Relaxed surfaces of IrRhB2 (C2/m)

Miller indices refer to the conventional cell with roughly a = 10.1 Å, b = 3.4 Å, c = 5.9 Å, beta = 125.8°. A slab's termination, or an adsorbate's site, needn't be the most stable one. Unless it was free, the lattice is the bulk crystal's, which may come from another functional.

A (001) slab (16 B, 8 Ir and 8 Rh atoms), relaxed in r2SCAN:
32
Lattice="5.3093 0 0 2.2018 6.4741 0 0 0 23.9062" pbc="T T F"
B 2.295 6.444 7.611
Rh 3.12 2.571 8.176
Rh 4.109 5.814 8.203
B 3.866 0.504 8.401
B 4.988 3.708 8.385
Ir 5.726 1.726 8.621
Ir 6.753 4.863 8.601
B 2.362 1.058 9.437
B 3.422 4.207 9.467
Ir 4.095 0.402 10.575
Ir 5.206 3.659 10.6
B 0.678 1.574 10.735
B 1.798 4.804 10.716
Rh 2.538 2.744 10.954
Rh 3.628 5.993 10.96
B 4.385 2.105 11.946
B 5.488 5.371 11.96
Rh 0.935 1.484 12.947
Rh 2.025 4.733 12.952
B 2.765 2.673 13.191
B 3.885 5.902 13.171
Ir 3.576 0.6 13.331
Ir 4.667 3.818 13.306
B 1.141 3.27 14.44
B 2.201 6.419 14.469
Ir 3.12 2.614 15.305
Ir 4.146 5.75 15.285
B 3.804 0.499 15.505
B 4.885 3.769 15.521
Rh 5.763 1.663 15.703
Rh 6.752 4.905 15.731
B 2.268 1.033 16.295

A (001) slab with H2O added as an adsorbate (32 B, 2 H, 16 Ir, 1 O and 16 Rh atoms), relaxed in r2SCAN with the first 34 atoms held:
67
Lattice="-3.1075 6.4741 0 -7.5112 -6.4741 0 0 0 23.9062" pbc="T T F"
B -10.525 -0.03 6.361
B -5.216 -0.03 6.361
Rh -7.498 2.571 6.926
Rh -2.189 2.571 6.926
Rh -8.711 -0.66 6.953
Rh -3.402 -0.66 6.953
B -7.833 -2.766 7.135
B -5.631 3.708 7.135
B -6.752 0.504 7.151
B -1.443 0.504 7.151
Ir -7.094 -4.748 7.371
Ir -6.068 -1.611 7.351
Ir -4.892 1.726 7.371
Ir -3.866 4.863 7.351
B -9.399 -2.267 8.217
B -4.089 -2.267 8.217
B -8.256 1.058 8.187
B -2.947 1.058 8.187
Ir -7.615 -2.815 9.35
Ir -6.524 0.402 9.325
Ir -1.214 0.402 9.325
Ir -5.413 3.659 9.35
B -6.833 -4.9 9.485
B -5.713 -1.67 9.466
B -4.631 1.574 9.485
B -3.511 4.804 9.466
Rh -4.973 -3.73 9.704
Rh -9.193 -0.481 9.71
Rh -3.883 -0.481 9.71
Rh -2.771 2.744 9.704
B -8.436 -4.369 10.696
B -7.333 -1.103 10.71
B -2.023 -1.103 10.71
B -6.234 2.105 10.696
Rh -6.574 -4.99 11.691
Rh -5.484 -1.744 11.706
Rh -4.373 1.486 11.698
Rh -3.282 4.734 11.705
B -4.749 -3.8 11.929
B -8.938 -0.571 11.913
B -3.625 -0.572 11.917
B -2.541 2.674 11.937
Ir -8.154 -2.654 12.064
Ir -7.045 0.602 12.07
Ir -1.732 0.6 12.082
Ir -5.951 3.818 12.061
B -6.378 -3.204 13.211
B -5.313 -0.056 13.212
B -4.184 3.274 13.197
B -3.103 6.423 13.23
Ir -8.669 -0.691 14.044
Ir -3.375 -0.717 14.034
Ir -7.514 2.587 14.054
Ir -2.201 2.614 14.054
B -6.839 0.509 14.215
B -7.965 -2.673 14.29
B -1.51 0.502 14.255
B -5.781 3.763 14.293
Rh -7.077 -4.8 14.455
Rh -6.078 -1.559 14.49
Rh -4.869 1.665 14.46
Rh -3.88 4.906 14.483
B -3.055 1.037 15.05
B -8.37 1.042 15.222
O -8.073 0.928 16.789
H -7.855 -0.008 16.958
H -7.27 1.458 16.955

A (001) slab with H2O added as an adsorbate (32 B, 2 H, 16 Ir, 1 O and 16 Rh atoms), relaxed in r2SCAN with the first 34 atoms held:
67
Lattice="-3.1075 6.4741 0 -7.5112 -6.4741 0 0 0 23.9062" pbc="T T F"
B -10.525 -0.03 6.361
B -5.216 -0.03 6.361
Rh -7.498 2.571 6.926
Rh -2.189 2.571 6.926
Rh -8.711 -0.66 6.953
Rh -3.402 -0.66 6.953
B -7.833 -2.766 7.135
B -5.631 3.708 7.135
B -6.752 0.504 7.151
B -1.443 0.504 7.151
Ir -7.094 -4.748 7.371
Ir -6.068 -1.611 7.351
Ir -4.892 1.726 7.371
Ir -3.866 4.863 7.351
B -9.399 -2.267 8.217
B -4.089 -2.267 8.217
B -8.256 1.058 8.187
B -2.947 1.058 8.187
Ir -7.615 -2.815 9.35
Ir -6.524 0.402 9.325
Ir -1.214 0.402 9.325
Ir -5.413 3.659 9.35
B -6.833 -4.9 9.485
B -5.713 -1.67 9.466
B -4.631 1.574 9.485
B -3.511 4.804 9.466
Rh -4.973 -3.73 9.704
Rh -9.193 -0.481 9.71
Rh -3.883 -0.481 9.71
Rh -2.771 2.744 9.704
B -8.436 -4.369 10.696
B -7.333 -1.103 10.71
B -2.023 -1.103 10.71
B -6.234 2.105 10.696
Rh -6.573 -4.991 11.692
Rh -5.496 -1.739 11.72
Rh -4.369 1.486 11.697
Rh -3.282 4.73 11.699
B -4.735 -3.806 11.941
B -8.93 -0.574 11.922
B -3.619 -0.572 11.929
B -2.534 2.673 11.941
Ir -8.148 -2.659 12.059
Ir -7.037 0.6 12.083
Ir -1.729 0.6 12.083
Ir -5.952 3.82 12.06
B -6.337 -3.224 13.164
B -5.27 -0.057 13.192
B -4.152 3.27 13.188
B -3.085 6.411 13.209
Ir -8.66 -0.734 14.036
Ir -3.33 -0.721 14.048
Ir -7.473 2.592 14.061
Ir -2.171 2.608 14.06
B -6.788 0.491 14.25
B -7.91 -2.719 14.26
B -1.481 0.496 14.257
B -5.716 3.765 14.276
Rh -7.037 -4.821 14.441
Rh -4.834 1.658 14.445
Rh -6.033 -1.578 14.471
Rh -3.843 4.903 14.478
B -8.334 1.022 15.051
B -3.023 1.035 15.062
O -5.836 -1.613 16.813
H -4.954 -1.224 16.887
H -5.693 -2.557 16.958

A (001) slab with NH3 added as an adsorbate (32 B, 3 H, 16 Ir, 1 N and 16 Rh atoms), relaxed in r2SCAN with the first 34 atoms held:
68
Lattice="-3.1075 6.4741 0 -7.5112 -6.4741 0 0 0 23.9062" pbc="T T F"
B -10.525 -0.03 6.361
B -5.216 -0.03 6.361
Rh -7.498 2.571 6.926
Rh -2.189 2.571 6.926
Rh -8.711 -0.66 6.953
Rh -3.402 -0.66 6.953
B -7.833 -2.766 7.135
B -5.631 3.708 7.135
B -6.752 0.504 7.151
B -1.443 0.504 7.151
Ir -7.094 -4.748 7.371
Ir -6.068 -1.611 7.351
Ir -4.892 1.726 7.371
Ir -3.866 4.863 7.351
B -9.399 -2.267 8.217
B -4.089 -2.267 8.217
B -8.256 1.058 8.187
B -2.947 1.058 8.187
Ir -7.615 -2.815 9.35
Ir -6.524 0.402 9.325
Ir -1.214 0.402 9.325
Ir -5.413 3.659 9.35
B -6.833 -4.9 9.485
B -5.713 -1.67 9.466
B -4.631 1.574 9.485
B -3.511 4.804 9.466
Rh -4.973 -3.73 9.704
Rh -9.193 -0.481 9.71
Rh -3.883 -0.481 9.71
Rh -2.771 2.744 9.704
B -8.436 -4.369 10.696
B -7.333 -1.103 10.71
B -2.023 -1.103 10.71
B -6.234 2.105 10.696
Rh -6.575 -4.986 11.698
Rh -5.483 -1.74 11.705
Rh -4.37 1.483 11.688
Rh -3.282 4.73 11.706
B -4.744 -3.8 11.938
B -8.937 -0.57 11.918
B -3.627 -0.57 11.915
B -2.544 2.672 11.925
Ir -8.151 -2.652 12.06
Ir -7.043 0.601 12.082
Ir -1.734 0.601 12.072
Ir -5.953 3.818 12.064
B -6.388 -3.199 13.198
B -5.307 -0.054 13.227
B -4.177 3.275 13.208
B -3.12 6.422 13.219
Ir -8.691 -0.715 14.036
Ir -3.364 -0.687 14.042
Ir -2.21 2.588 14.045
Ir -7.515 2.615 14.057
B -1.546 0.516 14.23
B -7.991 -2.71 14.292
B -6.822 0.502 14.255
B -5.769 3.805 14.292
Rh -4.881 1.676 14.445
Rh -7.077 -4.806 14.46
Rh -6.089 -1.564 14.484
Rh -3.886 4.915 14.491
B -8.371 1.038 15.05
B -3.064 1.044 15.249
N -2.849 0.983 16.829
H -1.894 0.671 17.015
H -2.975 1.909 17.236
H -3.501 0.327 17.255

A (001) slab with NH3 added as an adsorbate (32 B, 3 H, 16 Ir, 1 N and 16 Rh atoms), relaxed in r2SCAN with the first 34 atoms held:
68
Lattice="-3.1075 6.4741 0 -7.5112 -6.4741 0 0 0 23.9062" pbc="T T F"
B -10.525 -0.03 6.361
B -5.216 -0.03 6.361
Rh -7.498 2.571 6.926
Rh -2.189 2.571 6.926
Rh -8.711 -0.66 6.953
Rh -3.402 -0.66 6.953
B -7.833 -2.766 7.135
B -5.631 3.708 7.135
B -6.752 0.504 7.151
B -1.443 0.504 7.151
Ir -7.094 -4.748 7.371
Ir -6.068 -1.611 7.351
Ir -4.892 1.726 7.371
Ir -3.866 4.863 7.351
B -9.399 -2.267 8.217
B -4.089 -2.267 8.217
B -8.256 1.058 8.187
B -2.947 1.058 8.187
Ir -7.615 -2.815 9.35
Ir -6.524 0.402 9.325
Ir -1.214 0.402 9.325
Ir -5.413 3.659 9.35
B -6.833 -4.9 9.485
B -5.713 -1.67 9.466
B -4.631 1.574 9.485
B -3.511 4.804 9.466
Rh -4.973 -3.73 9.704
Rh -9.193 -0.481 9.71
Rh -3.883 -0.481 9.71
Rh -2.771 2.744 9.704
B -8.436 -4.369 10.696
B -7.333 -1.103 10.71
B -2.023 -1.103 10.71
B -6.234 2.105 10.696
Rh -6.571 -4.989 11.695
Rh -5.485 -1.745 11.695
Rh -4.371 1.484 11.687
Rh -3.294 4.736 11.742
B -4.733 -3.8 11.94
B -8.917 -0.57 11.926
B -3.621 -0.575 11.918
B -2.528 2.662 11.941
Ir -8.153 -2.656 12.059
Ir -7.038 0.601 12.083
Ir -1.729 0.599 12.085
Ir -5.947 3.817 12.063
B -6.349 -3.205 13.183
B -10.568 -0.053 13.179
B -5.281 -0.068 13.208
B -4.126 3.235 13.15
Ir -8.641 -0.721 14.047
Ir -3.357 -0.728 14.04
Ir -7.482 2.604 14.063
Ir -2.162 2.587 14.065
B -7.917 -2.712 14.274
B -6.79 0.493 14.257
B -1.475 0.494 14.253
B -5.711 3.754 14.258
Rh -7.036 -4.817 14.439
Rh -4.838 1.652 14.433
Rh -6.048 -1.573 14.477
Rh -3.847 4.898 14.487
B -8.334 1.034 15.065
B -3.032 1.025 15.062
N -3.869 4.919 16.669
H -1.662 -1.268 17.036
H -3.652 3.99 17.011
H -3.155 5.558 16.997
